Relaxed surfaces of TiTa2C3 (Immm)

Miller indices refer to the conventional cell with roughly a = 3.1 Å, b = 4.4 Å, c = 9.4 Å. A slab's termination, or an adsorbate's site, needn't be the most stable one. Unless it was free, the lattice is the bulk crystal's, which may come from another functional.

A (103) slab (15 C, 10 Ta and 5 Ti atoms), relaxed in r2SCAN:
30
Lattice="4.4163 0 0 -2.2082 6.6358 0 0 0 23.7752" pbc="T T F"
C 2.208 0.003 7.446
C 0 2.195 7.421
C 2.208 4.431 7.42
Ta 2.208 2.201 7.581
Ta 0 4.438 7.593
Ti 2.208 6.634 7.576
Ta 0 2.216 9.709
C 2.208 2.224 9.662
C 0 4.42 9.655
Ti 2.208 4.436 9.727
Ta 0 6.617 9.705
C 2.208 6.623 9.654
Ta 0 4.409 11.845
Ta 0 0.01 11.931
C 2.208 0.018 11.912
C 0 2.209 11.888
Ti 2.208 2.209 11.888
C 2.208 4.401 11.864
Ti 0 6.618 14.049
Ta 0 2.203 14.066
C 2.208 2.195 14.113
C 0 4.432 14.122
Ta 2.208 4.438 14.07
C -2.208 6.635 14.12
Ta 2.208 2.218 16.194
Ti 0 4.421 16.199
Ta 2.208 6.617 16.182
C 2.208 4.416 16.329
C 0 2.224 16.354
C 0 6.624 16.355

A (010) slab (15 C, 10 Ta and 5 Ti atoms), relaxed in r2SCAN:
30
Lattice="3.129 0 0 0 9.3818 0 0 0 23.7327" pbc="T T F"
C 1.564 1.559 7.425
C 1.564 4.691 7.41
C 1.564 7.822 7.425
Ti 0 0 7.548
Ta 0 3.124 7.583
Ta 0 6.257 7.583
C 0 0 9.642
C 0 3.146 9.637
C 0 6.236 9.637
Ta 1.564 1.523 9.702
Ti 1.564 4.691 9.703
Ta 1.564 7.859 9.702
Ti 0 0 11.866
C 1.564 1.546 11.866
Ta 0 3.151 11.866
C 1.564 4.691 11.866
Ta 0 6.231 11.866
C 1.564 7.836 11.866
Ta 1.564 1.523 14.031
Ti 1.564 4.691 14.029
Ta 1.564 7.859 14.031
C 0 0 14.091
C 0 3.146 14.096
C 0 6.236 14.096
Ta 0 3.124 16.15
Ta 0 6.257 16.15
Ti 0 0 16.185
C 1.564 1.559 16.308
C 1.564 4.691 16.322
C 1.564 7.822 16.308
